Relaxed structures from a DFT study of gaseous RhCl(NH2); name: amidochlororhodium

They can include metastable forms and fragments. An ion may have rearranged or come apart. Learned potentials proposed many of the starting structures.

The neutral form of RhCl(NH2) (1 Cl, 2 H, 1 N and 1 Rh atoms, doublet), relaxed in ωB97X-D3(BJ):
5
pbc="F F F"
Rh 1.092 -0.294 0.137
Cl 2.172 1.437 -0.725
N -0.734 -0.541 0.273
H -1.27 -0.666 -0.582
H -1.26 0.064 0.897

The cation of RhCl(NH2) (1 Cl, 2 H, 1 N and 1 Rh atoms, charge +1, triplet), relaxed in ωB97X-D3(BJ):
5
pbc="F F F"
Rh 1.117 -0.675 -0.16
Cl 1.814 1.338 -0.507
N -0.659 -0.419 0.177
H -1.304 -0.204 -0.583
H -0.968 -0.041 1.073

The anion of RhCl(NH2) (1 Cl, 2 H, 1 N and 1 Rh atoms, charge -1, triplet), relaxed in ωB97X-D3(BJ):
5
pbc="F F F"
Rh 0.819 0.43 -0.217
Cl 2.863 1.487 -0.741
N -0.885 -0.466 0.232
H -1.393 -1.102 -0.366
H -1.404 -0.349 1.092
